Relaxed surfaces of Li2GeS3 (Cmc21)

Miller indices refer to the conventional cell with roughly a = 11.8 Å, b = 6.8 Å, c = 6.0 Å. A slab's termination, or an adsorbate's site, needn't be the most stable one. Unless it was free, the lattice is the bulk crystal's, which may come from another functional.

A (100) slab (4 Ge, 8 Li and 12 S atoms), relaxed in r2SCAN:
24
Lattice="6.0209 0 0 0 6.9526 0 0 0 24.2876" pbc="T T F"
S 0.123 1.414 7.174
S 3.134 5.539 7.174
Li 2.539 0.914 7.321
Li 5.55 6.038 7.321
Ge 0.47 2.32 9.102
Ge 3.481 4.633 9.102
S 2.782 2.471 9.23
S 5.792 4.481 9.23
S 6.013 1.289 10.947
S 3.003 5.664 10.947
Li 2.447 1.038 11.292
Li 5.458 5.915 11.292
Li 5.458 2.438 12.995
Li 2.447 4.514 12.995
S 3.003 2.187 13.34
S 6.013 4.765 13.34
S 5.792 1.005 15.058
S 2.782 5.948 15.058
Ge 3.481 1.157 15.186
Ge 0.47 5.796 15.186
Li 5.55 2.562 16.967
Li 2.539 4.39 16.967
S 3.134 2.063 17.114
S 0.123 4.89 17.114

A (001) slab (4 Ge, 8 Li and 12 S atoms), relaxed in r2SCAN with the first 12 atoms held:
24
Lattice="6.9644 0 0 3.494 6.0245 0 0 0 24.0607" pbc="T T F"
Li 1.308 1.93 10.04
Li 8.133 5.861 10.04
S 5.74 2.126 10.312
S 2.547 3.944 10.574
S 5.769 5.799 10.574
Ge 4.665 3.992 11.01
Li 2.325 0.163 13.051
Li 9.151 4.095 13.051
S 4.718 3.899 13.323
S 4.689 0.225 13.584
S 7.911 2.081 13.584
Ge 5.794 2.032 14.02
S 4.759 3.828 7.122
S 4.737 0.161 7.616
S 7.942 2.007 7.616
Li 2.407 4.015 7.584
Li 5.777 5.957 7.584
Ge 5.764 2.084 7.85
Li 1.325 2.075 15.979
Li 7.999 5.919 15.979
S 5.64 2.299 16.33
Ge 4.521 4.241 16.359
S 2.465 4.086 16.78
S 5.687 5.942 16.78
